Relaxed surfaces of MgCu2SiSe4 (I-42m)

Miller indices refer to the conventional cell with roughly a = 5.7 Å, c = 10.9 Å. A slab's termination, or an adsorbate's site, needn't be the most stable one. Unless it was free, the lattice is the bulk crystal's, which may come from another functional.

A (001) slab (6 Cu, 3 Mg, 12 Se and 3 Si atoms), relaxed in r2SCAN:
24
Lattice="5.6805 0 0 0 5.6805 0 0 0 30.6267" pbc="T T F"
Cu 0 2.84 8.304
Se 1.72 1.417 8.433
Se 3.96 4.264 8.433
Mg 0 0 9.845
Si 2.84 2.84 9.868
Se 4.148 1.558 11.274
Se 1.533 4.122 11.274
Cu 2.84 0 12.576
Cu 0 2.84 12.612
Se 1.299 1.291 13.92
Se 4.381 4.39 13.92
Si 0 0 15.313
Mg 2.84 2.84 15.313
Se 4.381 1.291 16.707
Se 1.299 4.39 16.707
Cu 0 2.84 18.015
Cu 2.84 0 18.051
Se 1.533 1.558 19.352
Se 4.148 4.122 19.352
Mg 0 0 20.781
Si 2.84 2.84 20.758
Se 3.96 1.417 22.194
Se 1.72 4.264 22.194
Cu 0 2.84 22.323

A (001) slab (6 Cu, 3 Mg, 12 Se and 3 Si atoms), relaxed in r2SCAN with the first 8 atoms held:
24
Lattice="5.6805 0 0 0 5.6805 0 0 0 29.3024" pbc="T T F"
Cu 2.84 0 12.596
Cu 0 2.84 12.596
Se 1.545 1.545 13.92
Se 4.136 4.136 13.92
Mg 0 0 15.313
Si 2.84 2.84 15.313
Se 4.136 1.545 16.707
Se 1.545 4.136 16.707
Cu 2.84 0 7.416
Cu 0 2.84 7.416
Se 1.368 1.368 8.306
Se 4.312 4.312 8.306
Mg 2.84 2.84 9.847
Si 0 0 9.853
Se 4.369 1.312 11.236
Se 1.312 4.369 11.236
Cu 2.84 0 18.096
Cu 0 2.84 18.096
Se 1.3 1.3 19.358
Se 4.38 4.38 19.358
Si 0 0 20.835
Mg 2.84 2.84 20.873
Se 4.415 1.265 22.169
Se 1.265 4.415 22.169

A (105) slab (12 Cu, 6 Mg, 24 Se and 6 Si atoms), relaxed in r2SCAN with the first 20 atoms held:
48
Lattice="5.6805 0 0 -2.8402 15.2059 0 0 0 27.8494" pbc="T T F"
Se 4.385 1.231 11.463
Si 2.84 11.844 11.729
Se 1.545 7.25 11.995
Cu 2.84 2.915 12.236
Se -1.545 13.552 12.567
Mg 0 9.191 12.744
Se 4.136 4.831 12.921
Cu 0 0.262 13.252
Se 1.545 11.132 13.493
Si 2.84 6.539 13.759
Se 1.545 1.945 14.026
Cu 0 12.815 14.267
Se 4.136 8.246 14.598
Mg 0 3.886 14.775
Se 1.295 14.732 14.952
Cu 2.84 10.163 15.282
Se 1.545 5.827 15.524
Si 2.84 1.234 15.79
Se -1.295 11.846 16.056
Cu 0 7.51 16.298
Se 4.63 2.789 7.916
Cu 2.902 1.406 8.271
Se 1.19 0.088 8.865
Se -0.939 6.679 8.999
Mg 3.419 4.604 9.348
Si 0.08 1.921 9.713
Se 1.729 12.631 9.862
Cu 0.029 11.212 10.191
Cu 3.316 7.481 10.538
Se 1.271 3.702 10.583
Mg 0.031 14.457 10.688
Se -1.708 9.984 10.894
Cu -0.245 5.722 11.061
Se 4.045 3.033 16.613
Mg 2.859 13.84 16.823
Se 1.335 9.42 16.976
Cu 2.501 4.804 17.512
Se 1.634 0.51 17.585
Cu 0.301 2.454 17.768
Si 0.049 11.153 17.815
Se 4.419 6.39 18.021
Se 1.173 12.984 18.646
Mg 3.035 8.515 18.811
Si 0.655 5.95 19.143
Se 1.33 3.853 19.345
Cu 2.9 11.695 19.276
Se -1.034 10.341 19.681
Se 1.45 7.441 20.515
